Relaxed surfaces of SrAg2Ge2 (I4/mmm)

Miller indices refer to the conventional cell with roughly a = 4.5 Å, c = 10.8 Å. A slab's termination, or an adsorbate's site, needn't be the most stable one. Unless it was free, the lattice is the bulk crystal's, which may come from another functional.

A (112) slab (12 Ag, 12 Ge and 6 Sr atoms), relaxed in r2SCAN:
30
Lattice="6.3204 0 0 0 6.2421 0 0 0 30.2685" pbc="T T F"
Ge 0 3.552 7.54
Sr 3.16 4.569 8.341
Ag 1.426 1.563 8.522
Ag 4.894 1.563 8.522
Ge 0 5.535 8.868
Ge 3.16 1.945 10.418
Ag 1.549 6.137 11.028
Ag 4.772 6.137 11.028
Sr 0 3.074 11.138
Ge 3.16 4.096 11.625
Ge 0 0.368 13.149
Sr 3.16 1.44 13.767
Ag 1.598 4.558 13.776
Ag 4.723 4.558 13.776
Ge 0 2.486 14.388
Ge 3.16 5.041 15.881
Ag 1.563 2.969 16.493
Ag 4.758 2.969 16.493
Sr 0 6.087 16.502
Ge 3.16 0.917 17.119
Ge 0 3.431 18.643
Sr 3.16 4.453 19.13
Ag 1.612 1.39 19.241
Ag 4.709 1.39 19.241
Ge 0 5.581 19.85
Ge 3.16 1.992 21.4
Ag 1.734 5.964 21.747
Ag 4.586 5.964 21.747
Sr 0 2.958 21.927
Ge 3.16 3.975 22.729

A (103) slab (12 Ag, 12 Ge and 6 Sr atoms), relaxed in r2SCAN:
30
Lattice="4.4692 0 0 -2.2346 8.5975 0 0 0 30.7902" pbc="T T F"
Ag 2.235 1.651 8.048
Ge 0 7.616 8.175
Sr 2.235 5.226 8.462
Ge 0 2.81 8.559
Ag 0 0.082 8.931
Ag 0 6.675 10.647
Ge 0 4.02 10.699
Sr 2.235 1.584 11.215
Ge 2.235 7.694 11.569
Ag 2.235 4.992 11.887
Ag 0 3.312 13.284
Ge 0 0.65 13.518
Sr 0 6.725 14.037
Ge 2.235 4.229 14.439
Ag 2.235 1.554 14.706
Ag 2.235 8.443 16.084
Ge 2.235 5.767 16.351
Sr 0 3.272 16.754
Ge 2.235 0.749 17.272
Ag 0 6.685 17.506
Ag 2.235 5.005 18.903
Ge 2.235 2.302 19.221
Sr 2.235 8.413 19.576
Ag 0 3.322 20.143
Ge 0 5.977 20.091
Ag 2.235 1.317 21.859
Ge 0 7.187 22.231
Sr 2.235 4.771 22.328
Ge 0 2.381 22.615
Ag 2.235 8.346 22.742

A (101) slab (16 Ag, 16 Ge and 8 Sr atoms), relaxed in r2SCAN:
40
Lattice="6.2421 0 0 3.1998 8.346 0 0 0 31.9106" pbc="T T F"
Sr 0.018 0.018 8.006
Ge 6.694 6.991 8.99
Ag 3.16 1.21 9.071
Ge 5.201 2.829 9.144
Ag 4.712 5.363 9.07
Ge 2.455 6.207 10.215
Ge 0.97 2.057 10.295
Ag 3.075 3.642 10.695
Ag 4.653 7.762 10.819
Sr 4.611 0.626 11.908
Sr 6.232 4.789 11.863
Ag 3.088 5.987 12.838
Ag 1.497 1.83 12.914
Ge 3.572 3.426 13.384
Ge 5.155 7.586 13.431
Ge 7.281 6.787 14.342
Ge 5.662 2.616 14.363
Ag 7.753 4.202 14.929
Ag 6.146 0.043 14.96
Sr 4.642 5.401 15.945
Sr 3.043 1.226 15.965
Ag 6.174 2.424 16.982
Ag 7.78 6.584 16.95
Ge 2.023 4.011 17.548
Ge 3.603 8.186 17.569
Ge 4.113 3.201 18.527
Ge 5.729 7.387 18.48
Ag 6.187 4.797 18.997
Ag 4.596 0.639 19.073
Sr 1.453 1.837 20.047
Sr 3.074 6 20.003
Ag 6.231 7.211 21.092
Ag 4.609 2.985 21.216
Ge 6.714 4.569 21.616
Ge 5.23 0.42 21.695
Ag 2.972 1.263 22.841
Ge 2.484 3.798 22.767
Ag 4.524 5.417 22.84
Ge 4.191 7.981 22.921
Sr 7.667 6.608 23.904

A (110) slab (20 Ag, 20 Ge and 10 Sr atoms), relaxed in r2SCAN:
50
Lattice="6.3204 0 0 0 10.766 0 0 0 31.2009" pbc="T T F"
Ag 1.58 2.692 8.078
Ag 4.74 2.692 8.078
Ge 3.16 0.985 9.148
Ge 0 4.398 9.148
Sr 3.16 5.585 9.304
Ge 0 6.793 9.252
Ge 3.16 9.356 9.252
Sr 0 10.564 9.304
Ag 1.58 2.692 10.888
Ag 4.74 2.692 10.888
Ag 1.58 8.075 10.907
Ag 4.74 8.075 10.907
Sr 3.16 0.019 12.439
Ge 0 1.229 12.432
Ge 3.16 4.154 12.432
Sr 0 5.364 12.439
Ge 3.16 6.587 12.457
Ge 0 9.562 12.457
Ag 1.58 2.692 14.029
Ag 4.74 2.692 14.029
Ag 1.58 8.075 14.041
Ag 4.74 8.075 14.041
Sr 0 0 15.6
Ge 3.16 1.22 15.592
Ge 0 4.163 15.592
Sr 3.16 5.383 15.6
Ge 0 6.603 15.609
Ge 3.16 9.546 15.609
Ag 1.58 2.692 17.16
Ag 4.74 2.692 17.16
Ag 1.58 8.075 17.172
Ag 4.74 8.075 17.172
Ge 0 1.204 18.744
Ge 3.16 4.179 18.744
Sr 0 5.402 18.762
Ge 3.16 6.612 18.769
Ge 0 9.537 18.769
Sr 3.16 10.747 18.762
Ag 1.58 2.692 20.294
Ag 4.74 2.692 20.294
Ag 1.58 8.075 20.313
Ag 4.74 8.075 20.313
Sr 0 0.202 21.897
Ge 3.16 1.41 21.949
Ge 0 3.973 21.949
Sr 3.16 5.181 21.897
Ge 0 6.368 22.053
Ge 3.16 9.781 22.053
Ag 1.58 8.075 23.123
Ag 4.74 8.075 23.123
